Relaxed crystal structures

RbPt4O8 (R-3m), relaxed in HSE06:
{"group": "R-3m", "cell": {"a": 6.264, "c": 20.063}, "sites": [["Rb", "3a", 0, 0, 0], ["Pt", "3b", 0, 0, 0.5], ["Pt", "9d", 0.5, 0, 0.5], ["O", "6c", 0, 0, 0.2109], ["O", "18h", 0.1699, 0.8301, 0.119]]}

CsPt4O8 (R-3m), relaxed in HSE06:
{"group": "R-3m", "cell": {"a": 6.268, "c": 21.227}, "sites": [["Cs", "3a", 0, 0, 0], ["Pt", "3b", 0, 0, 0.5], ["Pt", "9d", 0.5, 0, 0.5], ["O", "6c", 0, 0, 0.2085], ["O", "18h", 0.1633, 0.8367, 0.545]]}

CsPt4O8 (C2/m), relaxed in HSE06:
{"group": "C2/m", "cell": {"a": 10.96, "b": 6.163, "c": 8, "beta": 115.24}, "sites": [["Cs", "2a", 0, 0, 0], ["Pt", "2c", 0, 0, 0.5], ["Pt", "2d", 0, 0.5, 0.5], ["Pt", "4f", 0.25, 0.25, 0.5], ["O", "4i", 0.2052, 0, 0.6287], ["O", "4i", 0.2652, 0, 0.3499], ["O", "8j", 0.0471, 0.2502, 0.3745]]}

CaNb4O8 (Cm), relaxed in HSE06:
{"group": "Cm", "cell": {"a": 9.639, "b": 10.279, "c": 9.63, "beta": 94.68}, "sites": [["Ca", "2a", 0, 0, 0], ["Ca", "2a", 0.2537, 0, 0.2519], ["Ca", "2a", 0.5285, 0, 0.527], ["Nb", "2a", 0.0289, 0, 0.5306], ["Nb", "2a", 0.2263, 0, 0.7263], ["Nb", "2a", 0.5321, 0, 0.0278], ["Nb", "2a", 0.729, 0, 0.2266], ["Nb", "4b", 0.0139, 0.2172, 0.7427], ["Nb", "4b", 0.0184, 0.2801, 0.2432], ["Nb", "4b", 0.242, 0.2806, 0.0113], ["Nb", "4b", 0.2465, 0.2178, 0.5188], ["O", "4b", 0.0855, 0.3608, 0.8977], ["O", "4b", 0.0945, 0.1333, 0.393], ["O", "4b", 0.1295, 0.1662, 0.1285], ["O", "4b", 0.1315, 0.3239, 0.6297], ["O", "4b", 0.1667, 0.1316, 0.8664], ["O", "4b", 0.1708, 0.3657, 0.3648], ["O", "4b", 0.3656, 0.3661, 0.1659], ["O", "4b", 0.3683, 0.1322, 0.6702], ["O", "4b", 0.3809, 0.3311, 0.8824], ["O", "4b", 0.3847, 0.1576, 0.3807], ["O", "4b", 0.3945, 0.1322, 0.0937], ["O", "4b", 0.3992, 0.3596, 0.5825]]}
